Relaxed structures: P63/mmc La(0001) on I-42d ZnGeP2(110)

10 cells of La(0001) on 3 of ZnGeP2(110), with [1-100] along [1-11]; the film is strained by +1.6% and −0.6% in the plane and −0.6% along its normal. The learned potential PET-MAD placed the film on the substrate, for up to three pairs of terminations. DFT then relaxed up to 6 Å on each side of the interface, with the rest of the substrate held and the rest of the film rigid, and the same atoms of each slab alone.

The interface (Ge36La40P72Zn36), relaxed in r2SCAN+rVV10:
184
Lattice="6.5786 0 0 0.2997 18.7103 0 0 0 46.08" pbc="T T F"
P 3.183 2.4 6.952
P 1.09 8.637 6.952
P 5.576 14.873 6.952
P 5.471 5.587 7.19
P 3.377 11.824 7.19
P 1.285 18.061 7.19
Ge 3.02 0.316 7.676
Zn 5.2 3.268 7.656
Ge 0.927 6.553 7.676
Zn 3.107 9.505 7.656
Ge 5.413 12.79 7.676
Zn 1.014 15.742 7.656
Zn 2.287 3.079 9.088
Zn 0.194 9.316 9.088
Zn 4.68 15.552 9.088
Ge 6.547 0.007 9.179
P 0.045 2.339 9.239
P 2.269 5.442 9.181
Ge 4.454 6.244 9.179
P 4.531 8.576 9.239
P 6.754 11.678 9.181
Ge 2.361 12.481 9.179
P 2.438 14.812 9.239
P 4.661 17.915 9.181
P 3.331 2.358 11.123
Ge 5.534 3.129 11.136
P 5.54 5.459 11.113
Zn 1.181 6.234 11.143
P 1.238 8.594 11.123
Ge 3.442 9.366 11.136
P 3.447 11.696 11.113
Zn 5.667 12.471 11.143
P 5.724 14.831 11.123
Ge 1.349 15.603 11.136
P 1.354 17.933 11.113
Zn 3.574 18.707 11.143
Zn 0 0 13.049
P 0.047 2.352 13.033
Ge 2.243 3.118 13.049
Zn 4.486 6.237 13.049
P 4.532 8.589 13.033
Ge 0.15 9.355 13.049
Zn 2.393 12.473 13.049
P 2.439 14.825 13.033
Ge 4.635 15.592 13.049
P 2.271 5.444 13.065
P 6.756 11.681 13.065
P 4.663 17.918 13.065
Ge 3.289 0 14.969
P 3.317 2.326 14.953
Zn 5.532 3.118 14.969
P 5.579 5.47 14.986
Ge 1.196 6.237 14.969
P 1.224 8.562 14.953
Zn 3.439 9.355 14.969
P 3.486 11.707 14.986
Ge 5.682 12.473 14.969
P 5.71 14.799 14.953
Zn 1.346 15.592 14.969
P 1.393 17.944 14.986
Ge 0 0 16.89
P 6.607 2.326 16.906
Zn 2.243 3.118 16.89
P 2.29 5.47 16.874
Ge 4.486 6.237 16.89
P 4.514 8.562 16.906
Zn 0.15 9.355 16.89
P 0.197 11.707 16.874
Ge 2.393 12.473 16.89
P 2.421 14.799 16.906
Zn 4.635 15.592 16.89
P 4.682 17.944 16.874
Zn 3.289 0 18.811
P 3.336 2.352 18.827
Ge 5.532 3.118 18.811
P 5.56 5.444 18.794
Zn 1.196 6.237 18.811
P 1.243 8.589 18.827
Ge 3.439 9.355 18.811
P 3.467 11.681 18.794
Zn 5.682 12.473 18.811
P 5.729 14.825 18.827
Ge 1.346 15.592 18.811
P 1.374 17.918 18.794
Zn 0 0 20.731
P 0.047 2.352 20.715
Ge 2.243 3.118 20.731
P 2.271 5.444 20.747
Zn 4.486 6.237 20.731
P 4.532 8.589 20.715
Ge 0.15 9.355 20.731
P 6.756 11.681 20.747
Zn 2.393 12.473 20.731
P 2.439 14.825 20.715
Ge 4.635 15.592 20.731
P 4.663 17.918 20.747
P 3.317 2.326 22.636
P 1.224 8.562 22.636
P 5.71 14.799 22.636
Ge 3.289 0 22.652
Zn 5.532 3.118 22.652
P 5.579 5.47 22.668
Ge 1.196 6.237 22.652
Zn 3.439 9.355 22.652
P 3.486 11.707 22.668
Ge 5.682 12.473 22.652
Zn 1.346 15.592 22.652
P 1.393 17.944 22.668
Ge 4.457 6.301 24.516
P 6.763 11.664 24.544
Ge 2.351 12.543 24.531
Zn 4.595 15.59 24.524
Ge 0.017 0.05 24.574
P 0.081 2.366 24.581
P 2.279 5.44 24.553
P 4.56 8.623 24.593
Zn 0.201 9.325 24.572
P 2.382 14.868 24.625
P 4.694 17.941 24.564
Zn 2.315 3.071 24.658
P 5.685 14.706 26.376
Ge 5.538 3.076 26.509
P 5.387 5.473 26.473
Zn 1.09 6.153 26.481
P 1.325 8.517 26.465
P 3.312 11.771 26.52
Zn 5.617 12.345 26.498
Zn 3.652 18.629 26.531
Ge 3.481 9.366 26.551
Ge 1.228 15.634 26.552
P 1.297 18.007 26.569
P 3.344 2.329 26.682
Zn 3.482 6.696 27.557
Zn 1.444 12.81 27.693
Zn 6.023 0.209 28.176
Ge 4.79 15.125 28.433
P 6.551 2.547 28.555
P 1.952 5.36 28.648
Ge 0.999 9.255 28.627
P 6.436 11.35 28.595
P 4.474 17.515 28.573
P 4.29 8.604 28.695
P 1.846 14.892 28.687
Ge 3.47 3.439 28.797
La 2.141 0.663 29.412
La 5.578 5.63 29.465
La 3.195 11.356 29.657
La 6.737 16.796 30.345
La 6.5 13.507 30.607
La 2.385 7.533 30.693
La 5.141 1.641 30.885
La 5.851 9.542 30.955
La 3.46 15.655 31
La 1.597 3.81 31.064
La 4.835 3.932 33.409
La 5.023 7.42 33.406
La 1.548 1.79 33.454
La 1.914 9.591 33.504
La 4.956 11.513 33.542
La 1.816 13.13 33.505
La 1.459 5.792 33.628
La 1.701 17.098 33.578
La 5.241 15.182 33.744
La 5.016 18.654 33.677
La 2.724 0.039 36.566
La 6.043 1.91 36.566
La 2.784 3.781 36.566
La 6.103 5.652 36.566
La 2.844 7.523 36.566
La 6.163 9.394 36.566
La 2.904 11.265 36.566
La 6.223 13.136 36.566
La 2.964 15.007 36.566
La 6.283 16.878 36.566
La 0.528 0.059 39.321
La 3.847 1.93 39.321
La 0.588 3.801 39.321
La 3.907 5.672 39.321
La 0.648 7.543 39.321
La 3.967 9.414 39.321
La 0.708 11.285 39.321
La 4.027 13.156 39.321
La 0.768 15.027 39.321
La 4.087 16.898 39.321

The strained slab of P63/mmc La(0001) alone (La40), relaxed in r2SCAN+rVV10:
40
Lattice="6.5786 0 0 0.2997 18.7103 0 0 0 21.6" pbc="T T F"
La 6.144 1.574 6.412
La 2.885 3.445 6.412
La 6.204 5.316 6.412
La 2.945 7.187 6.412
La 6.264 9.058 6.412
La 3.004 10.929 6.412
La 6.324 12.8 6.412
La 3.064 14.671 6.412
La 6.384 16.543 6.412
La 3.124 18.414 6.412
La 1.716 1.594 9.274
La 5.035 3.466 9.274
La 1.776 5.337 9.274
La 5.095 7.207 9.274
La 1.836 9.079 9.274
La 5.155 10.95 9.274
La 1.896 12.821 9.274
La 5.215 14.692 9.274
La 1.956 16.563 9.274
La 5.275 18.434 9.274
La 6.195 1.501 12.339
La 2.936 3.372 12.339
La 6.255 5.243 12.339
La 2.996 7.114 12.339
La 6.315 8.985 12.339
La 3.056 10.856 12.339
La 6.375 12.727 12.339
La 3.116 14.598 12.339
La 6.435 16.469 12.339
La 3.176 18.34 12.339
La 4 1.521 15.095
La 0.74 3.392 15.095
La 4.06 5.263 15.095
La 0.8 7.134 15.095
La 4.12 9.005 15.095
La 0.86 10.876 15.095
La 4.179 12.747 15.095
La 0.92 14.618 15.095
La 4.239 16.489 15.095
La 0.98 18.36 15.095
